Relaxed structures: VMnCo4Ga2

Biaxial strain was applied to VMnCo4Ga2 in the (0001) plane. Positive strain is tensile. The atoms and the rest of the lattice relaxed, so that the only stress is the imposed one.

VMnCo4Ga2 (R-3m), spin-polarized, relaxed in r2SCAN:
{"group": "R-3m", "cell": {"a": 4.037, "c": 39.868}, "sites": [["Co", "6c", 0, 0, 0.061], ["Co", "6c", 0, 0, 0.1883], ["Co", "6c", 0, 0, 0.3128], ["Co", "6c", 0, 0, 0.4362], ["Ga", "6c", 0, 0, 0.127], ["Ga", "6c", 0, 0, 0.2505], ["Mn", "3a", 0, 0, 0], ["Mn", "3b", 0, 0, 0.5], ["V", "6c", 0, 0, 0.3758]]}

VMnCo4Ga2 (R-3m), spin-polarized, relaxed in PBEsol:
{"group": "R-3m", "cell": {"a": 4.001, "c": 39.466}, "sites": [["Co", "6c", 0, 0, 0.0635], ["Co", "6c", 0, 0, 0.1868], ["Co", "6c", 0, 0, 0.312], ["Co", "6c", 0, 0, 0.4393], ["Ga", "6c", 0, 0, 0.2493], ["Ga", "6c", 0, 0, 0.3732], ["Mn", "3a", 0, 0, 0], ["Mn", "3b", 0, 0, 0.5], ["V", "6c", 0, 0, 0.1247]]}

VMnCo4Ga2 (R-3m), -1.5% biaxial strain in the (0001) plane, spin-polarized, relaxed in r2SCAN:
{"group": "R-3m", "cell": {"a": 3.976, "c": 40.227}, "sites": [["Co", "6c", 0, 0, 0.0636], ["Co", "6c", 0, 0, 0.1872], ["Co", "6c", 0, 0, 0.3119], ["Co", "6c", 0, 0, 0.4393], ["Ga", "6c", 0, 0, 0.2496], ["Ga", "6c", 0, 0, 0.3731], ["Mn", "3a", 0, 0, 0], ["Mn", "3b", 0, 0, 0.5], ["V", "6c", 0, 0, 0.1242]]}

VMnCo4Ga2 (R-3m), -1.5% biaxial strain in the (0001) plane, spin-polarized, relaxed in PBEsol:
{"group": "R-3m", "cell": {"a": 3.941, "c": 39.885}, "sites": [["Co", "6c", 0, 0, 0.0634], ["Co", "6c", 0, 0, 0.187], ["Co", "6c", 0, 0, 0.3122], ["Co", "6c", 0, 0, 0.4394], ["Ga", "6c", 0, 0, 0.2495], ["Ga", "6c", 0, 0, 0.3732], ["Mn", "3a", 0, 0, 0], ["Mn", "3b", 0, 0, 0.5], ["V", "6c", 0, 0, 0.1248]]}

VMnCo4Ga2 (R-3m), +1.5% biaxial strain in the (0001) plane, spin-polarized, relaxed in r2SCAN:
{"group": "R-3m", "cell": {"a": 4.097, "c": 39.553}, "sites": [["Co", "6c", 0, 0, 0.0613], ["Co", "6c", 0, 0, 0.1885], ["Co", "6c", 0, 0, 0.3129], ["Co", "6c", 0, 0, 0.4359], ["Ga", "6c", 0, 0, 0.127], ["Ga", "6c", 0, 0, 0.2507], ["Mn", "3a", 0, 0, 0], ["Mn", "3b", 0, 0, 0.5], ["V", "6c", 0, 0, 0.3758]]}

VMnCo4Ga2 (R-3m), +1.5% biaxial strain in the (0001) plane, spin-polarized, relaxed in PBEsol:
{"group": "R-3m", "cell": {"a": 4.061, "c": 39.098}, "sites": [["Co", "6c", 0, 0, 0.0637], ["Co", "6c", 0, 0, 0.1867], ["Co", "6c", 0, 0, 0.3118], ["Co", "6c", 0, 0, 0.4391], ["Ga", "6c", 0, 0, 0.2491], ["Ga", "6c", 0, 0, 0.3731], ["Mn", "3a", 0, 0, 0], ["Mn", "3b", 0, 0, 0.5], ["V", "6c", 0, 0, 0.1246]]}

VMnCo4Ga2 (R-3m), +3% biaxial strain in the (0001) plane, spin-polarized, relaxed in r2SCAN:
{"group": "R-3m", "cell": {"a": 4.158, "c": 39.274}, "sites": [["Co", "6c", 0, 0, 0.0643], ["Co", "6c", 0, 0, 0.1871], ["Co", "6c", 0, 0, 0.3113], ["Co", "6c", 0, 0, 0.4384], ["Ga", "6c", 0, 0, 0.2492], ["Ga", "6c", 0, 0, 0.3729], ["Mn", "3a", 0, 0, 0], ["Mn", "3b", 0, 0, 0.5], ["V", "6c", 0, 0, 0.1242]]}

VMnCo4Ga2 (R-3m), +3% biaxial strain in the (0001) plane, spin-polarized, relaxed in PBEsol:
{"group": "R-3m", "cell": {"a": 4.121, "c": 38.771}, "sites": [["Co", "6c", 0, 0, 0.0611], ["Co", "6c", 0, 0, 0.1885], ["Co", "6c", 0, 0, 0.3135], ["Co", "6c", 0, 0, 0.4361], ["Ga", "6c", 0, 0, 0.1269], ["Ga", "6c", 0, 0, 0.2511], ["Mn", "3a", 0, 0, 0], ["Mn", "3b", 0, 0, 0.5], ["V", "6c", 0, 0, 0.3755]]}

VMnCo4Ga2 (R-3m), +3% biaxial strain in the (0001) plane, other dimensions held, spin-polarized, relaxed in r2SCAN (doubtful):
{"group": "R-3m", "cell": {"a": 4.158, "c": 39.867}, "sites": [["Co", "6c", 0, 0, 0.0644], ["Co", "6c", 0, 0, 0.1871], ["Co", "6c", 0, 0, 0.3112], ["Co", "6c", 0, 0, 0.4387], ["Ga", "6c", 0, 0, 0.2491], ["Ga", "6c", 0, 0, 0.3727], ["Mn", "3a", 0, 0, 0], ["Mn", "3b", 0, 0, 0.5], ["V", "6c", 0, 0, 0.1242]]}

VMnCo4Ga2 (R-3m), +3% biaxial strain in the (0001) plane, other dimensions held, spin-polarized, relaxed in PBEsol:
{"group": "R-3m", "cell": {"a": 4.121, "c": 39.466}, "sites": [["Co", "6c", 0, 0, 0.0607], ["Co", "6c", 0, 0, 0.1885], ["Co", "6c", 0, 0, 0.3134], ["Co", "6c", 0, 0, 0.436], ["Ga", "6c", 0, 0, 0.1271], ["Ga", "6c", 0, 0, 0.2511], ["Mn", "3a", 0, 0, 0], ["Mn", "3b", 0, 0, 0.5], ["V", "6c", 0, 0, 0.3755]]}
